Relaxed surfaces of HfFeGaH (P4/nmm)

Miller indices refer to the conventional cell with roughly a = 3.7 Å, c = 7.0 Å. A slab's termination, or an adsorbate's site, needn't be the most stable one. Unless it was free, the lattice is the bulk crystal's, which may come from another functional.

A (001) slab (4 Fe, 4 Ga, 4 H and 4 Hf atoms, net moment 6.1 μB), relaxed in PBEsol with the first 6 atoms held:
16
Lattice="3.6882 0 0 0 3.6882 0 0 0 27.8702" pbc="T T F"
Ga 2.766 2.766 12.547
Hf 0.922 0.922 13.411
H 2.766 0.922 14.459
H 0.922 2.766 14.459
Hf 2.766 2.766 15.507
Ga 0.922 0.922 16.371
H 2.766 0.922 7.65
H 0.922 2.766 7.65
Hf 2.766 2.766 8.505
Ga 0.922 0.922 9.44
Fe 2.766 0.922 10.992
Fe 0.922 2.766 10.992
Fe 2.766 0.922 17.908
Fe 0.922 2.766 17.908
Ga 2.766 2.766 19.544
Hf 0.922 0.922 19.844

A (001) slab (8 Fe, 8 Ga, 8 H and 8 Hf atoms, net moment 13.8 μB), relaxed in PBEsol:
32
Lattice="5.2158 0 0 0 5.2158 0 0 0 28.918" pbc="T T F"
H 2.608 1.304 7.448
H 2.608 3.912 7.448
Hf 3.545 0 8.637
Hf 1.671 2.608 8.637
Ga 1.001 0 9.359
Ga 4.215 2.608 9.359
Fe 2.608 1.304 10.845
Fe 2.608 3.912 10.845
Fe 0 1.304 11.089
Fe 0 3.912 11.089
Ga 3.808 0 12.522
Ga 1.408 2.608 12.522
Hf 1.227 0 13.394
Hf 3.989 2.608 13.394
H 2.608 1.304 14.428
H 2.608 3.912 14.428
H 0 1.304 14.49
H 0 3.912 14.49
Hf 3.834 0 15.524
Hf 1.381 2.608 15.524
Ga 1.2 0 16.396
Ga 4.016 2.608 16.396
Fe 2.608 1.304 17.829
Fe 2.608 3.912 17.829
Fe 0 1.304 18.073
Fe 0 3.912 18.073
Ga 3.609 0 19.559
Ga 1.607 2.608 19.559
Hf 0.937 0 20.281
Hf 4.279 2.608 20.281
H 0 1.304 21.47
H 0 3.912 21.47

A (102) slab (10 Fe, 10 Ga, 10 H and 10 Hf atoms, net moment 19.8 μB), relaxed in PBEsol:
40
Lattice="3.6882 0 0 0 10.1409 0 0 0 26.3892" pbc="T T F"
H 0.922 8.247 7.387
Ga 2.766 1.86 7.451
H 2.766 9.48 7.51
Fe 2.766 4.153 7.898
Hf 2.766 7.544 8.169
Hf 0.922 10.085 8.329
Ga 0.922 5.549 8.376
Fe 0.922 2.975 8.762
Fe 2.766 1.684 9.999
H 2.766 6.786 10.046
Ga 2.766 9.408 10.193
Hf 2.766 4.703 10.462
Hf 0.922 7.488 10.793
Ga 0.922 2.78 11.16
H 0.922 5.429 11.198
Fe 0.922 0.373 11.308
H 2.766 4.101 12.548
Fe 2.766 9.169 12.584
Ga 2.766 6.742 12.682
Hf 2.766 2.058 13.063
Hf 0.922 4.811 13.327
Ga 0.922 0.126 13.707
H 0.922 2.767 13.841
Fe 0.922 7.841 13.805
Fe 2.766 6.495 15.082
H 2.766 1.439 15.191
Ga 2.766 4.088 15.229
Hf 2.766 9.521 15.596
Hf 0.922 2.165 15.927
Ga 0.922 7.601 16.196
H 0.922 0.082 16.343
Fe 0.922 5.184 16.39
Fe 2.766 3.893 17.627
Ga 2.766 1.319 18.014
Hf 2.766 6.924 18.061
Hf 0.922 9.465 18.22
Fe 0.922 2.715 18.492
Ga 0.922 5.009 18.938
H 0.922 7.529 18.88
H 2.766 8.763 19.003

A (101) slab (8 Fe, 8 Ga, 8 H and 8 Hf atoms, net moment 16.7 μB), relaxed in PBEsol:
32
Lattice="3.6882 0 0 0 7.8759 0 0 0 27.874" pbc="T T F"
Ga 2.766 0.394 7.415
H 2.766 5.683 8.176
Fe 0.922 1.524 8.424
H 0.922 4.488 8.467
Hf 0.922 6.559 8.738
Hf 2.766 3.96 9.372
Fe 2.766 0.887 9.888
Ga 0.922 2.367 10.634
Ga 2.766 6.474 10.725
Fe 0.922 0.049 11.458
H 2.766 3.999 11.475
Hf 0.922 4.916 11.991
Hf 2.766 2.198 12.647
H 0.922 3.129 13.117
Fe 2.766 7.081 13.062
Ga 0.922 0.541 13.847
Ga 2.766 4.848 14.027
H 2.766 2.261 14.757
Fe 0.922 6.184 14.812
Hf 0.922 3.192 15.227
Hf 2.766 0.473 15.883
H 0.922 1.39 16.399
Fe 2.766 5.34 16.416
Ga 0.922 6.791 17.149
Ga 2.766 3.022 17.24
Fe 0.922 4.502 17.986
Hf 0.922 1.429 18.502
Hf 2.766 6.706 19.136
H 2.766 0.901 19.407
Fe 2.766 3.865 19.45
H 0.922 7.582 19.698
Ga 0.922 4.995 20.459

A (103) slab (12 Fe, 12 Ga, 12 H and 12 Hf atoms, net moment 23 μB), relaxed in PBEsol with the first 18 atoms held:
48
Lattice="3.6882 0 0 0 13.071 0 0 0 26.4903" pbc="T T F"
Ga 0.922 11.856 11.136
Ga 2.766 5.503 11.427
Hf 0.922 3.482 11.678
H 0.922 1.363 11.772
Fe 2.766 7.899 11.772
Fe 0.922 6.338 12.754
Hf 2.766 10.755 12.849
H 2.766 12.873 12.754
Ga 0.922 8.734 13.1
Ga 2.766 2.381 13.391
Hf 0.922 0.36 13.641
Fe 2.766 4.777 13.736
H 0.922 11.312 13.736
Fe 0.922 3.216 14.718
H 2.766 9.751 14.718
Hf 2.766 7.633 14.813
Ga 0.922 5.612 15.063
Ga 2.766 12.33 15.354
Ga 2.766 11.582 7.227
H 0.922 7.666 7.916
Hf 0.922 9.729 7.989
Fe 2.766 0.68 8.204
H 0.922 4.822 8.425
H 2.766 6.001 8.723
Fe 0.922 12.435 8.802
Ga 0.922 1.991 8.934
Hf 2.766 4.009 9.098
Ga 2.766 8.561 9.511
Hf 0.922 6.533 9.58
Fe 2.766 10.993 9.796
Hf 2.766 0.782 10.818
H 2.766 2.919 10.805
Fe 0.922 9.457 10.813
Fe 2.766 1.658 15.677
H 0.922 8.196 15.686
Hf 0.922 10.333 15.672
Fe 0.922 0.122 16.694
Hf 2.766 4.582 16.911
Ga 0.922 2.554 16.979
Hf 0.922 7.106 17.392
Ga 2.766 9.124 17.556
Fe 2.766 11.751 17.688
H 0.922 5.114 17.767
H 2.766 6.293 18.066
Fe 0.922 10.435 18.286
Hf 2.766 1.386 18.501
H 2.766 3.449 18.574
Ga 0.922 12.604 19.264
